Relaxed structures: P63mc PbI2(0001) on F-43m CdS(110)

5 cells of PbI2(0001) on 4 of CdS(110), with [1-100] along [1-10]; the film is strained by +4.7% and +2.6% in the plane and −4.2% along its normal. The learned potential PET-MAD placed the film on the substrate, for up to three pairs of terminations. DFT then relaxed up to 6 Å on each side of the interface, with the rest of the substrate held and the rest of the film rigid, and the same atoms of each slab alone.

The interface (44 Cd, 40 I, 20 Pb and 44 S atoms), relaxed in r2SCAN+rVV10:
148
Lattice="-8.2902 0 0 -4.1451 -11.7241 0 0 0 61.44" pbc="T T F"
S -10.355 -10.134 6.862
S -6.21 -10.134 6.862
S -6.21 -4.272 6.862
S -2.065 -4.272 6.862
Cd -8.283 -11.281 7.511
Cd -4.138 -11.281 7.511
Cd -8.283 -5.42 7.511
Cd -4.138 -5.42 7.511
Cd -10.358 -8.759 8.96
Cd -6.213 -8.759 8.96
Cd -6.213 -2.897 8.96
Cd -2.067 -2.897 8.96
S -8.285 -7.306 9.129
S -4.14 -7.306 9.129
S -8.285 -1.444 9.129
S -4.14 -1.444 9.129
S -10.359 -10.213 11.1
S -6.214 -10.213 11.1
S -6.214 -4.351 11.1
S -2.069 -4.351 11.1
Cd -8.287 -11.676 11.194
Cd -4.142 -11.676 11.194
Cd -8.287 -5.814 11.194
Cd -4.142 -5.814 11.194
Cd -10.363 -8.793 13.204
Cd -6.218 -8.793 13.204
S -8.29 -7.327 13.204
S -4.145 -7.327 13.204
Cd -6.218 -2.931 13.204
Cd -2.073 -2.931 13.204
S -8.29 -1.466 13.204
S -4.145 -1.466 13.204
S -10.363 -10.258 15.277
S -6.218 -10.258 15.277
Cd -8.29 -5.862 15.277
Cd -4.145 -5.862 15.277
S -6.218 -4.396 15.277
S -2.072 -4.396 15.277
Cd -4.145 0 15.277
Cd 0 0 15.277
Cd -10.363 -8.793 17.349
Cd -6.218 -8.793 17.349
S -8.29 -7.327 17.349
S -4.145 -7.327 17.349
Cd -6.218 -2.931 17.349
Cd -2.073 -2.931 17.349
S -8.29 -1.466 17.349
S -4.145 -1.466 17.349
S -10.363 -10.258 19.422
S -6.218 -10.258 19.422
Cd -8.29 -5.862 19.422
Cd -4.145 -5.862 19.422
S -6.218 -4.396 19.422
S -2.072 -4.396 19.422
Cd -4.145 0 19.422
Cd 0 0 19.422
Cd -10.363 -8.793 21.494
Cd -6.218 -8.793 21.494
S -8.29 -7.327 21.494
S -4.145 -7.327 21.494
Cd -6.218 -2.931 21.494
Cd -2.073 -2.931 21.494
S -8.29 -1.466 21.494
S -4.145 -1.466 21.494
Cd -8.288 -11.699 23.53
Cd -4.15 -11.685 23.514
Cd -8.287 -5.822 23.517
Cd -4.149 -5.832 23.524
S -10.361 -10.233 23.578
S -6.222 -10.225 23.591
S -6.215 -4.362 23.587
S -2.075 -4.368 23.584
S -8.29 -7.308 25.581
S -4.15 -7.33 25.583
S -4.149 -1.467 25.588
S -8.294 -1.443 25.582
Cd -10.353 -8.777 25.695
Cd -6.234 -8.78 25.725
Cd -6.233 -2.915 25.718
Cd -2.067 -2.915 25.707
Cd -4.151 -11.298 27.224
Cd -4.149 -5.475 27.236
Cd -8.295 -11.386 27.295
Cd -8.303 -5.491 27.278
S -10.352 -10.13 27.794
S -6.237 -10.136 27.829
S -6.227 -4.282 27.812
S -2.077 -4.269 27.809
I -8.411 -7.543 30.516
I -4.243 -0.719 30.541
I -8.295 -2.817 30.642
I -4.136 -5.465 30.739
I -4.058 -9.968 30.804
Pb -6.92 -9.968 32.251
Pb -6.933 -5.288 32.358
Pb -2.729 -2.962 32.361
Pb -6.894 -0.631 32.511
Pb -10.998 -7.669 32.559
I -5.623 -7.679 34.146
I -1.461 -0.56 34.13
I -9.506 -10.03 34.229
I -9.605 -5.217 34.209
I -5.465 -3.028 34.185
I -4.074 -9.996 37.437
I -8.219 -7.652 37.437
I -4.074 -5.307 37.437
I -8.219 -2.962 37.437
I -4.074 -0.617 37.437
Pb -9.622 -9.995 39.215
Pb -5.477 -7.651 39.215
Pb -9.623 -5.306 39.215
Pb -5.477 -2.961 39.215
Pb -1.332 -0.616 39.215
I -6.873 -9.995 40.999
I -2.728 -7.651 40.999
I -6.873 -5.306 40.999
I -2.728 -2.961 40.999
I -6.873 -0.616 40.999
I -4.119 -9.994 44.199
I -8.264 -7.649 44.199
I -4.119 -5.304 44.199
I -8.264 -2.959 44.199
I -4.119 -0.614 44.199
Pb -6.867 -9.993 45.982
Pb -2.721 -7.648 45.982
Pb -6.867 -5.303 45.982
Pb -2.721 -2.958 45.982
Pb -6.867 -0.614 45.982
I -9.617 -9.995 47.768
I -5.471 -7.65 47.768
I -9.617 -5.305 47.768
I -5.471 -2.96 47.768
I -1.326 -0.615 47.768
I -4.036 -9.998 51.009
I -8.181 -7.653 51.009
I -4.036 -5.308 51.009
I -8.181 -2.963 51.009
I -4.036 -0.618 51.009
Pb -9.581 -9.997 52.789
Pb -5.436 -7.652 52.789
Pb -9.581 -5.308 52.789
Pb -5.436 -2.963 52.789
Pb -1.291 -0.618 52.789
I -6.838 -9.997 54.578
I -10.983 -7.652 54.578
I -6.838 -5.307 54.578
I -2.692 -2.962 54.578
I -6.838 -0.618 54.578

The strained slab of P63mc PbI2(0001) alone (40 I and 20 Pb atoms), relaxed in r2SCAN+rVV10:
60
Lattice="-8.2902 0 0 -4.1451 -11.7241 0 0 0 38.4" pbc="T T F"
I -4.162 -9.996 7.227
I -8.308 -7.651 7.227
I -4.162 -5.306 7.227
I -8.308 -2.962 7.227
I -4.162 -0.617 7.227
Pb -6.905 -9.995 9.018
Pb -2.76 -7.65 9.018
Pb -6.906 -5.305 9.018
Pb -2.76 -2.961 9.018
Pb -6.905 -0.616 9.018
I -9.65 -9.995 10.795
I -5.505 -7.65 10.795
I -9.65 -5.305 10.795
I -5.505 -2.96 10.795
I -1.36 -0.616 10.795
I -4.074 -9.996 14.033
I -8.219 -7.652 14.033
I -4.074 -5.307 14.033
I -8.219 -2.962 14.033
I -4.074 -0.617 14.033
Pb -9.622 -9.995 15.81
Pb -5.477 -7.651 15.81
Pb -9.623 -5.306 15.81
Pb -5.477 -2.961 15.81
Pb -1.332 -0.616 15.81
I -6.873 -9.995 17.594
I -2.728 -7.651 17.594
I -6.873 -5.306 17.594
I -2.728 -2.961 17.594
I -6.873 -0.616 17.594
I -4.119 -9.994 20.795
I -8.264 -7.649 20.795
I -4.119 -5.304 20.795
I -8.264 -2.959 20.795
I -4.119 -0.614 20.795
Pb -6.867 -9.993 22.578
Pb -2.721 -7.648 22.578
Pb -6.867 -5.303 22.578
Pb -2.721 -2.958 22.578
Pb -6.867 -0.614 22.578
I -9.617 -9.995 24.363
I -5.471 -7.65 24.363
I -9.617 -5.305 24.363
I -5.471 -2.96 24.363
I -1.326 -0.615 24.363
I -4.036 -9.998 27.604
I -8.181 -7.653 27.604
I -4.036 -5.308 27.604
I -8.181 -2.963 27.604
I -4.036 -0.618 27.604
Pb -9.581 -9.997 29.385
Pb -5.436 -7.652 29.385
Pb -9.581 -5.308 29.385
Pb -5.436 -2.963 29.385
Pb -1.291 -0.618 29.385
I -6.838 -9.997 31.173
I -10.983 -7.652 31.173
I -6.838 -5.307 31.173
I -2.692 -2.962 31.173
I -6.838 -0.618 31.173
